Relaxed surfaces of La5Ga2Ni2PtSi3BrF (P3m1)

Miller indices refer to the conventional cell with roughly a = 4.2 Å, c = 21.9 Å. A slab's termination, or an adsorbate's site, needn't be the most stable one. Unless it was free, the lattice is the bulk crystal's, which may come from another functional.

A (0001) slab (1 Br, 1 F, 2 Ga, 5 La, 2 Ni, 1 Pt and 3 Si atoms), relaxed in r2SCAN+rVV10 with the first 8 atoms held:
15
Lattice="4.1411 0 0 -2.0705 3.5863 0 0 0 35.7259" pbc="T T F"
La 0 0 12.971
Ni 2.071 1.195 15.054
Si 0 2.391 15.068
La 0 0 17.16
Si 2.071 1.195 19.3
Ni 0 2.391 19.281
La 0 0 21.297
Ga 2.071 1.195 23.54
F 0 2.391 7.624
La 0 0 8.678
Si 2.071 1.195 10.645
Pt 0 2.391 10.849
Ga 0 2.391 23.875
La 0 0 25.876
Br 2.071 1.195 27.805

A (10-16) slab (4 Br, 4 F, 8 Ga, 20 La, 8 Ni, 4 Pt and 12 Si atoms, net moment 0.8 μB), relaxed in r2SCAN+rVV10 with the first 26 atoms held:
60
Lattice="4.1411 0 0 0 30.8723 0 0 0 25.8008" pbc="T T F"
F 2.071 24.523 10.839
La 2.071 0.677 11
Ni 0 9.368 11.112
Si 2.071 28.194 11.072
La 0 6.181 11.348
Ni 0 3.004 11.594
La 2.071 11.647 11.66
Ga 2.071 15.174 11.754
Si 2.071 8.549 11.983
La 0 17.396 12.246
Ga 0 14.089 12.366
Br 2.071 19.719 12.837
Pt 2.071 26.709 12.963
La 2.071 23.37 13.052
Si 0 1.348 13.319
F 0 22.024 13.41
Si 0 25.694 13.644
La 0 29.05 13.572
Ni 2.071 6.869 13.684
La 2.071 3.681 13.92
Ni 2.071 0.504 14.166
La 0 9.148 14.232
Ga 0 12.674 14.325
Si 0 6.049 14.554
La 2.071 14.896 14.818
Ga 2.071 11.589 14.938
Pt 2.071 0.737 7.844
F 0 26.938 8.104
La 2.071 28.472 8.144
Si 0 6.276 8.349
Si 0 0.014 8.52
La 0 3.226 8.477
Ni 2.071 5.441 8.928
La 2.071 8.616 8.87
Ni 2.071 11.813 8.931
La 0 14.149 9.202
Ga 0 17.845 9.15
Si 0 11.026 9.399
La 2.071 19.877 9.673
Ga 2.071 16.65 9.758
Br 0 22.188 10.186
Pt 0 29.229 10.253
La 0 25.94 10.584
Si 2.071 3.858 10.709
Br 0 17.253 15.339
La 0 20.956 15.567
Pt 0 24.271 15.618
Si 2.071 29.731 15.863
La 2.071 26.54 16.021
F 2.071 19.981 16.144
Si 2.071 23.322 16.125
Ni 0 4.357 16.302
Ni 0 28.969 16.342
La 0 1.219 16.409
Si 2.071 3.543 16.9
La 2.071 6.553 16.889
Ga 2.071 10.027 16.937
La 0 12.283 17.34
Ga 0 8.857 17.418
Br 2.071 14.493 17.949

A (11-20) slab (5 Br, 5 F, 10 Ga, 25 La, 10 Ni, 5 Pt and 15 Si atoms, net moment 2.7 μB), relaxed in r2SCAN+rVV10 with the first 15 atoms held:
75
Lattice="7.1726 0 0 0 22.1378 0 0 0 23.9222" pbc="T T F"
Si 1.195 2.074 11.961
Pt 5.977 2.328 11.961
La 3.586 4.431 11.961
Ni 1.195 6.513 11.961
Si 5.977 6.528 11.961
La 3.586 8.62 11.961
Ni 5.977 10.741 11.961
Si 1.195 10.76 11.961
La 3.586 12.757 11.961
Ga 1.195 14.999 11.961
Ga 5.977 15.351 11.961
La 3.586 17.287 11.961
Br 1.195 19.365 11.961
F 5.977 21.417 11.961
La 3.586 22.133 11.961
Ga 1.357 14.214 7.549
Ga 6.136 15.171 7.556
La 3.492 16.719 7.598
Si 1.215 2.264 7.656
La 4.056 12.649 7.651
Br 1.502 19.084 7.67
Si 1.316 11.35 7.848
La 3.632 4.422 7.855
La 3.635 0.256 7.967
Pt 6.016 2.458 8.015
Si 5.866 6.729 7.953
La 3.411 8.737 7.988
F 5.721 21.391 8.12
Ni 0.973 6.646 8.2
Ni 6.25 10.733 8.181
La 0.052 17.183 9.728
Br 4.734 19.045 9.749
La 7.144 0.037 9.831
Pt 2.322 2.389 9.812
Ni 2.41 10.813 9.849
Ga 4.858 14.984 9.792
Ga 2.387 15.192 9.819
F 2.404 21.448 9.804
La 7.164 4.457 9.861
Si 2.433 6.538 9.937
Ni 4.752 6.516 9.917
La 0.019 8.706 9.914
Si 4.737 10.748 9.931
Si 4.719 2.125 9.976
La 7.094 12.792 10.072
La 7.094 12.792 13.85
Si 4.719 2.125 13.946
Si 2.433 6.538 13.985
Ni 4.752 6.516 14.005
La 0.019 8.706 14.008
Si 4.737 10.748 13.991
La 7.144 0.037 14.091
Pt 2.322 2.389 14.11
La 7.164 4.457 14.061
Ni 2.41 10.813 14.073
Ga 4.858 14.984 14.13
Ga 2.387 15.192 14.104
F 2.404 21.448 14.118
La 0.052 17.183 14.194
Br 4.734 19.045 14.173
Ni 0.973 6.646 15.723
Ni 6.25 10.733 15.741
F 5.721 21.391 15.802
Pt 6.016 2.458 15.908
La 3.411 8.737 15.935
La 3.635 0.256 15.955
Si 5.866 6.729 15.969
La 3.632 4.422 16.067
Si 1.316 11.35 16.074
Si 1.215 2.264 16.266
La 4.056 12.649 16.271
La 3.492 16.719 16.324
Br 1.502 19.084 16.252
Ga 1.357 14.214 16.373
Ga 6.136 15.171 16.366

A (01-13) slab (4 Br, 4 F, 8 Ga, 20 La, 8 Ni, 4 Pt and 12 Si atoms, net moment 0.3 μB), relaxed in r2SCAN+rVV10 with the first 22 atoms held:
60
Lattice="4.1411 0 0 -2.0705 24.6138 0 0 0 28.3878" pbc="T T F"
Si 2.071 12.29 12.261
Ga 2.071 17.464 12.404
La 0 14.609 12.463
Si 0 2.911 12.831
La 2.071 5.553 12.877
Si 0 7.961 13.035
F 0 24.488 12.978
Ga 0 17.671 13.633
La 2.071 20.251 13.708
Ni 2.071 8.471 14.117
La 0 10.888 14.271
Ni 2.071 13.318 14.419
La 2.071 1.563 14.815
Pt 0 4.184 14.871
Br 2.071 23.165 14.95
Si 0 13.858 15.486
Ga 0 19.032 15.63
La 2.071 16.176 15.688
Si 2.071 4.478 16.057
La 0 7.12 16.102
F 0 1.442 16.203
Si 2.071 9.529 16.261
La 0 7.803 8.253
Ni 2.071 10.04 8.444
Br 2.071 20.289 8.383
Pt 0 0.834 8.525
La 0 22.979 8.821
Si 0 10.643 9.132
La 2.071 12.957 9.201
Ga 0 15.32 9.32
Si 2.071 1.195 9.583
La 0 3.82 9.71
Si 2.071 6.292 9.88
F 2.071 22.823 10.017
Ga 2.071 16.232 10.2
La 0 18.585 10.324
Ni 0 6.847 10.903
La 2.071 9.333 11.185
Ni 0 11.817 11.15
Pt 2.071 2.585 11.545
La 0 0.06 11.678
Br 0 21.471 11.74
Ga 2.071 19.183 16.91
La 0 21.744 17.029
Ni 0 9.979 17.316
La 2.071 12.472 17.506
Ni 0 14.88 17.671
La 0 3.17 18.093
Pt 2.071 5.657 18.215
Br 0 24.474 18.392
Si 2.071 15.432 18.563
La 0 17.663 18.907
Ga 2.071 20.415 18.996
Si 0 6.259 19.116
F 2.071 2.683 19.17
La 2.071 8.696 19.266
Si 0 10.988 19.376
Ni 2.071 11.335 20.195
Ga 0 20.934 20.263
La 2.071 23.046 20.307

A (11-21) slab (5 Br, 5 F, 10 Ga, 25 La, 10 Ni, 5 Pt and 15 Si atoms, net moment 2.6 μB), relaxed in r2SCAN+rVV10 with the first 29 atoms held:
75
Lattice="7.1726 0 0 3.5863 22.2345 0 0 0 25.7567" pbc="T T F"
Ni 2.391 10.308 10.949
Si 4.782 10.327 10.951
La 7.173 12.316 11.137
Ga 4.782 14.549 11.345
Ga 9.563 14.898 11.378
La 7.173 16.826 11.558
Br 4.782 18.896 11.752
F 9.563 20.939 11.943
La 7.173 21.651 12.01
Si 1.195 1.487 12.203
Pt 5.977 1.739 12.227
La 3.586 3.833 12.423
Ni 1.195 5.906 12.617
Si 5.977 5.921 12.618
La 3.586 8.004 12.813
Ni 5.977 10.116 13.01
Si 8.368 10.134 13.012
La 3.586 12.123 13.198
Ga 8.368 14.356 13.407
Ga 5.977 14.705 13.44
La 3.586 16.634 13.62
Br 8.368 18.703 13.814
F 5.977 20.746 14.005
La 3.586 21.458 14.071
Si 4.782 1.294 14.265
Pt 2.391 1.546 14.289
La 7.173 3.64 14.484
Si 2.391 5.728 14.68
Ni 4.782 5.714 14.678
Si 1.219 2.12 7.893
La 3.687 0.141 8.024
F 9.344 21.295 8.057
Pt 6.03 2.251 8.315
La 3.635 4.213 8.316
Si 5.913 6.424 8.63
La 3.522 8.418 8.821
Ni 1.022 6.308 8.86
Si 8.497 10.709 8.95
La 3.803 12.514 8.971
Ga 8.44 14.487 9.049
Ni 6.223 10.373 9.201
Ga 6.01 15.014 9.156
La 3.482 16.671 9.329
F 5.899 21.124 9.559
Br 8.512 18.886 9.733
La 10.704 21.928 9.9
Pt 2.303 1.983 10.073
Si 4.705 1.748 10.238
La 7.179 4.053 10.345
Si 2.451 6.105 10.607
Ni 4.768 6.083 10.573
La 7.211 8.235 10.785
La 7.192 7.895 14.887
Si 4.734 9.917 15.027
La 7.075 11.984 15.039
Ni 2.407 9.996 15.12
Ga 4.838 14.148 15.564
Ga 2.371 14.343 15.565
La 7.191 16.316 15.831
F 9.454 20.622 15.852
La 7.294 21.377 15.98
Br 4.805 18.284 16.074
Pt 6.116 1.496 16.19
Si 1.321 1.251 16.424
Ni 0.962 5.664 16.422
La 3.664 3.413 16.502
Si 5.871 5.724 16.65
La 3.419 7.737 16.787
Ni 6.236 9.775 16.777
Si 8.472 10.361 17.145
La 4.047 11.624 17.468
Ga 8.502 13.159 17.714
Ga 6.109 14.097 17.818
La 3.477 15.713 17.897
Br 8.549 17.933 18.001

A (11-21) slab (5 Br, 5 F, 10 Ga, 25 La, 10 Ni, 5 Pt and 15 Si atoms, net moment 2.5 μB), relaxed in r2SCAN+rVV10 with the first 28 atoms held:
75
Lattice="7.1726 0 0 3.5863 22.2345 0 0 0 25.7519" pbc="T T F"
La 3.586 17.019 11.079
Br 8.368 19.088 11.272
F 5.977 21.131 11.463
La 3.586 21.844 11.53
Si 4.782 1.68 11.724
Pt 2.391 1.932 11.747
La 7.173 4.026 11.943
Si 2.391 6.114 12.138
Ni 4.782 6.099 12.137
La 7.173 8.197 12.333
Ni 2.391 10.308 12.531
Si 4.782 10.327 12.532
La 7.173 12.316 12.718
Ga 4.782 14.549 12.927
Ga 9.563 14.898 12.96
La 7.173 16.826 13.14
Br 4.782 18.896 13.334
F 9.563 20.939 13.525
La 7.173 21.651 13.592
Si 1.195 1.487 13.785
Pt 5.977 1.739 13.809
La 3.586 3.833 14.005
Ni 1.195 5.906 14.199
Si 5.977 5.921 14.2
La 3.586 8.004 14.395
Ni 5.977 10.116 14.592
Si 8.368 10.134 14.594
La 3.586 12.123 14.78
La 7.266 4.53 8.077
Si 2.361 6.589 8.119
Ni 4.64 6.427 8.374
La 7.076 8.643 8.387
Ga 4.913 14.115 8.435
Si 4.899 11.302 8.525
La 7.659 12.624 8.458
Ga 2.575 15.209 8.585
La 6.968 16.594 8.673
Ni 2.648 10.689 8.77
Br 5.15 19.039 9.101
Si 1.332 2.082 9.541
F 9.443 21.358 9.588
La 7.27 22.144 9.666
Pt 6.113 2.228 9.801
La 3.636 4.246 9.906
Ni 1.176 6.315 10.092
Si 6.005 6.369 10.169
La 3.604 8.495 10.276
Ni 5.996 10.568 10.442
Si 8.319 10.484 10.521
Ga 8.42 14.81 10.773
Ga 5.923 14.959 10.808
La 3.483 12.536 10.882
Ga 8.454 14.329 15.091
Ga 5.993 14.555 15.08
La 3.655 16.51 15.368
Br 8.331 18.375 15.498
F 6.027 20.703 15.581
La 3.581 21.448 15.694
Si 4.746 1.309 15.775
Pt 2.377 1.575 15.924
Ni 4.566 5.805 15.945
La 7.168 3.563 16.108
Si 2.308 5.822 16.158
La 7.096 7.867 16.331
Ni 2.641 9.847 16.324
Si 4.913 10.164 16.644
La 7.441 11.847 16.994
Ga 4.9 13.713 17.299
Ga 2.468 14.325 17.336
La 7.117 15.983 17.412
F 9.36 20.474 17.354
La 7.249 21.4 17.501
Br 5.106 18.36 17.56
Pt 6.091 1.368 17.715
Si 1.213 1.125 17.916

A (10-16) slab (4 Br, 4 F, 8 Ga, 20 La, 8 Ni, 4 Pt and 12 Si atoms, net moment 1.7 μB), relaxed in r2SCAN+rVV10 with the first 25 atoms held:
60
Lattice="4.1411 0 0 0 30.8723 0 0 0 25.4553" pbc="T T F"
La 2.071 13.371 10.606
Si 0 22.222 10.873
F 0 12.025 10.965
La 0 19.052 11.126
Si 0 15.696 11.198
Ni 2.071 27.743 11.238
La 2.071 24.555 11.474
Ni 2.071 21.378 11.72
La 0 30.021 11.786
Ga 0 2.676 11.879
Si 0 26.923 12.108
La 2.071 4.897 12.372
Ga 2.071 1.59 12.492
Br 0 7.221 12.963
Pt 0 14.211 13.089
La 0 10.872 13.178
Si 2.071 19.722 13.445
F 2.071 9.525 13.536
La 2.071 16.552 13.698
Si 2.071 13.196 13.77
Ni 0 25.243 13.81
La 0 22.055 14.046
Ni 0 18.879 14.292
La 2.071 27.522 14.358
Ga 2.071 0.176 14.451
F 2.071 15.733 6.773
La 0 16.102 7.815
Br 0 13.127 8.135
Pt 0 19.252 8.104
Si 2.071 24.688 8.489
La 2.071 21.643 8.594
Si 2.071 18.459 8.756
La 0 27.009 8.991
Ni 0 23.831 9.081
Ni 0 30.197 9.06
La 2.071 1.668 9.329
Ga 2.071 5.358 9.287
Si 2.071 29.417 9.532
La 0 7.403 9.794
Ga 0 4.161 9.889
Pt 2.071 16.586 10.238
Br 2.071 9.671 10.364
Si 2.071 24.431 14.748
La 0 2.459 14.992
Ga 0 29.948 15.134
Br 2.071 4.795 15.497
La 2.071 8.488 15.703
Pt 2.071 11.787 15.742
Si 0 17.248 15.991
La 0 14.067 16.142
F 0 7.501 16.287
Si 0 10.841 16.263
Ni 2.071 22.732 16.449
Ni 2.071 16.482 16.48
La 2.071 19.594 16.528
Si 0 21.918 17.035
La 0 24.922 17.058
Ga 0 28.403 17.128
La 2.071 30.622 17.458
Ga 2.071 27.213 17.584

A (01-13) slab (4 Br, 4 F, 8 Ga, 20 La, 8 Ni, 4 Pt and 12 Si atoms, net moment 0.4 μB), relaxed in r2SCAN+rVV10 with the first 22 atoms held:
60
Lattice="4.1411 0 0 -2.0705 24.6138 0 0 0 28.3942" pbc="T T F"
Si 2.071 12.29 12.113
La 0 14.609 12.315
Ga 2.071 17.464 12.256
Si 0 2.911 12.683
La 2.071 5.553 12.729
F 0 24.488 12.83
Si 0 7.961 12.887
Ga 0 17.671 13.485
La 2.071 20.251 13.56
Ni 2.071 8.471 13.969
La 0 10.888 14.123
Ni 2.071 13.318 14.271
La 2.071 1.563 14.667
Pt 0 4.184 14.723
Br 2.071 23.165 14.802
Si 0 13.858 15.338
La 2.071 16.176 15.54
Ga 0 19.032 15.482
Si 2.071 4.478 15.909
La 0 7.12 15.954
F 0 1.442 16.055
Si 2.071 9.529 16.113
Ni 2.071 10.277 8.215
Br 2.071 20.318 8.247
Pt 0 0.889 8.389
La 0 23.034 8.674
Si 0 10.691 9.002
La 2.071 12.958 9.048
Ga 0 15.354 9.182
Si 2.071 1.252 9.443
La 0 3.934 9.535
Si 2.071 6.331 9.858
F 2.071 22.86 9.867
Ga 2.071 16.266 10.047
La 0 18.62 10.174
Ni 0 6.885 10.712
La 2.071 9.301 10.921
Ni 0 11.797 11.028
Pt 2.071 2.643 11.39
La 0 0.103 11.53
Br 0 21.482 11.596
Ga 2.071 19.185 16.755
La 0 21.767 16.858
Ni 0 9.947 17.219
La 2.071 12.435 17.203
Ni 0 14.903 17.489
La 0 3.191 17.944
Pt 2.071 5.691 18.061
Br 0 24.504 18.217
Si 2.071 15.414 18.532
La 0 17.746 18.713
Ga 2.071 20.46 18.822
F 2.071 2.712 19.033
Si 0 6.306 18.963
La 2.071 8.73 19.123
Si 0 11.076 19.239
Ni 2.071 11.671 19.946
Ga 0 20.971 20.095
La 2.071 23.086 20.132
La 0 13.883 20.186

A (01-11) slab (3 Br, 3 F, 6 Ga, 15 La, 6 Ni, 3 Pt and 9 Si atoms, net moment 0.8 μB), relaxed in r2SCAN+rVV10 with the first 18 atoms held:
45
Lattice="4.1411 0 0 -2.0705 22.4264 0 0 0 26.0788" pbc="T T F"
Ni 0 6.812 11.179
F 0 21.906 11.155
La 2.071 13.166 11.36
Si 0 2.43 11.888
La 2.071 9.082 12.022
Ga 0 15.918 12.125
La 2.071 4.947 12.692
Br 2.071 20.072 12.663
Ni 0 11.367 12.863
La 2.071 0.569 13.401
Ga 2.071 15.762 13.362
Si 0 7.208 13.536
Si 2.071 11.577 14.04
Pt 0 3.062 14.208
La 0 18.212 14.176
F 0 0.053 14.695
Ni 2.071 7.385 14.719
La 0 13.739 14.9
La 0 12.425 7.957
Si 2.071 1.974 8.444
Ga 2.071 14.643 8.52
La 0 8.493 8.779
La 0 4.213 9.086
Br 0 19.593 9.133
Ni 2.071 10.839 9.449
Ga 0 15.219 9.691
La 2.071 22.418 9.913
Si 2.071 6.625 10.016
La 2.071 17.568 10.448
Si 0 10.914 10.553
Pt 2.071 2.553 10.732
La 0 9.64 14.943
Si 2.071 3.166 15.331
Ga 2.071 16.403 15.701
Br 0 20.515 16.341
La 0 5.911 16.363
Ni 2.071 10.949 16.647
La 0 1.448 16.923
Si 2.071 8.556 16.963
Ga 0 16.563 17.065
Si 0 11.61 17.277
Pt 2.071 4.041 17.453
Ni 0 9.39 17.516
La 2.071 18.556 17.71
F 2.071 0.789 17.915

A (10-13) slab (4 Br, 4 F, 8 Ga, 20 La, 8 Ni, 4 Pt and 12 Si atoms), relaxed in r2SCAN+rVV10 with the first 22 atoms held:
60
Lattice="4.1411 0 0 2.0705 24.6138 0 0 0 28.3773" pbc="T T F"
Si 4.141 23.867 12.166
La 2.071 21.474 12.332
Si 4.141 8.632 12.737
La 2.071 6.185 12.877
Si 4.141 3.781 13.037
F 4.141 20.308 13.095
Br 2.071 17.94 13.273
La 4.141 15.548 13.44
Ga 2.071 13.284 13.668
Ni 2.071 3.245 14.106
La 4.141 0.85 14.271
Pt 4.141 23.05 14.427
Ga 4.141 12.446 14.59
La 2.071 9.906 14.685
Ni 4.141 7.57 14.879
Si 2.071 22.299 15.392
La 4.141 19.907 15.558
Si 2.071 7.065 15.962
La 4.141 4.617 16.102
Si 2.071 2.213 16.263
F 2.071 18.74 16.32
Br 4.141 16.372 16.498
Pt 2.071 1.541 8.042
Ga 4.141 15.644 7.984
La 4.141 3.96 8.152
La 2.071 13.166 8.317
F 2.071 22.306 8.27
Ni 4.141 10.85 8.834
La 4.141 23.235 8.928
Si 4.141 1.163 9.084
Si 2.071 10.287 9.509
La 4.141 7.857 9.792
Si 2.071 5.375 9.868
La 2.071 17.246 9.995
Br 4.141 19.861 10.011
Ga 4.141 14.931 10.36
Ni 4.141 4.84 10.893
Pt 2.071 24.39 11.027
La 2.071 2.41 11.134
Ga 2.071 14.111 11.36
La 4.141 11.57 11.495
Ni 2.071 9.137 11.572
La 2.071 13.932 16.697
Ga 4.141 11.654 16.912
Ni 4.141 1.775 17.277
La 4.141 23.89 17.548
Pt 2.071 21.479 17.682
Ga 2.071 10.863 17.94
La 4.141 8.363 18.002
Ni 2.071 6.114 18.168
Si 4.141 20.795 18.491
La 2.071 18.371 18.692
Si 4.141 5.537 18.958
La 2.071 3.176 19.25
Si 4.141 0.854 19.352
F 4.141 17.629 19.572
Br 2.071 14.756 19.72
La 4.141 12.356 19.95
Ni 2.071 0.561 20.192
Ga 2.071 10.178 20.372

A (10-11) slab (3 Br, 3 F, 6 Ga, 15 La, 6 Ni, 3 Pt and 9 Si atoms, net moment 0.6 μB), relaxed in r2SCAN+rVV10 with the first 22 atoms held:
45
Lattice="4.1411 0 0 2.0705 22.4264 0 0 0 29.6166" pbc="T T F"
Ni 2.071 5.473 12.538
La 2.071 21.275 12.676
Ga 4.141 14.388 12.771
Si 2.071 9.665 13.217
La 4.141 3.227 13.385
F 4.141 20.377 13.741
Ga 2.071 13.851 13.895
La 4.141 7.362 14.055
Pt 2.071 0.96 14.229
Br 2.071 18.16 14.593
La 4.141 11.446 14.716
Si 2.071 5.105 14.9
Si 4.141 0.518 15.368
La 4.141 15.918 15.441
Ni 2.071 9.264 15.574
Ni 4.141 4.9 16.078
La 4.141 20.701 16.216
Ga 2.071 13.815 16.311
Si 4.141 9.092 16.757
La 2.071 2.653 16.925
F 2.071 19.804 17.281
Ga 4.141 13.277 17.435
Si 2.071 6.189 8.273
Ni 4.141 6.071 9.029
La 2.071 3.767 10.006
La 2.071 7.947 10.679
Pt 4.141 1.571 10.893
Br 4.141 18.669 11.107
Si 4.141 5.702 11.343
Si 2.071 1.05 11.832
La 2.071 16.398 11.947
Ni 4.141 9.552 12.375
La 2.071 6.844 17.543
Pt 4.141 0.505 17.768
La 2.071 10.923 18.111
Br 4.141 17.461 18.337
Si 2.071 0.034 18.763
Ni 4.141 8.567 19.03
La 2.071 15.107 19.033
La 2.071 20.351 19.643
Ga 4.141 13.002 20.008
Si 2.071 8.621 20.056
F 4.141 19.701 20.699
Ga 2.071 12.24 21.074
La 4.141 10.044 21.649
